Relaxed crystal structures

Sc2V3O8 (C2/m), relaxed in r2SCAN:
{"group": "C2/m", "cell": {"a": 10.57, "b": 5.749, "c": 4.944, "beta": 110.26}, "sites": [["Sc", "4i", 0.2681, 0, 0.8347], ["V", "2a", 0, 0, 0], ["V", "4h", 0, 0.2674, 0.5], ["O", "4i", 0.1081, 0, 0.4293], ["O", "4i", 0.3908, 0, 0.5861], ["O", "8j", 0.1189, 0.2323, 0.9099]]}

Sc2GaV2O8 (C2/m), relaxed in r2SCAN:
{"group": "C2/m", "cell": {"a": 10.58, "b": 5.773, "c": 4.954, "beta": 111.42}, "sites": [["Sc", "4i", 0.2686, 0, 0.8365], ["Ga", "2a", 0, 0, 0], ["V", "4h", 0, 0.2714, 0.5], ["O", "4i", 0.1047, 0, 0.4238], ["O", "4i", 0.3886, 0, 0.5795], ["O", "8j", 0.1184, 0.23, 0.9104]]}

DyVO3 (Pnma), relaxed in r2SCAN:
{"group": "Pnma", "cell": {"a": 5.672, "b": 7.517, "c": 5.244}, "sites": [["Dy", "4c", 0.0721, 0.25, 0.48], ["V", "4a", 0, 0, 0], ["O", "4c", 0.4568, 0.25, 0.6138], ["O", "8d", 0.19, 0.5562, 0.6944]]}

Gd4O4Se3 (Amm2), relaxed in r2SCAN:
{"group": "Amm2", "cell": {"a": 8.355, "b": 3.899, "c": 12.6}, "sites": [["Gd", "2a", 0, 0, 0], ["Gd", "2b", 0.5, 0, 0.0169], ["Gd", "4c", 0.2371, 0, 0.6801], ["O", "2a", 0, 0, 0.5869], ["O", "2b", 0.5, 0, 0.6146], ["O", "4c", 0.2444, 0, 0.0848], ["Se", "2a", 0, 0, 0.3108], ["Se", "4c", 0.3525, 0, 0.3535]]}

Gd4O4Se3 (Cm), relaxed in r2SCAN:
{"group": "Cm", "cell": {"a": 7.768, "b": 8.372, "c": 6.638, "beta": 107.04}, "sites": [["Gd", "2a", 0.004, 0, 0.016], ["Gd", "2a", 0.5016, 0, 0.0109], ["Gd", "4b", 0.3385, 0.2507, 0.3552], ["O", "2a", 0.3025, 0, 0.1963], ["O", "2a", 0.7957, 0, 0.2026], ["O", "4b", 0.041, 0.2487, 0.1656], ["Se", "2a", 0.1581, 0, 0.6383], ["Se", "4b", 0.1747, 0.3495, 0.6976]]}
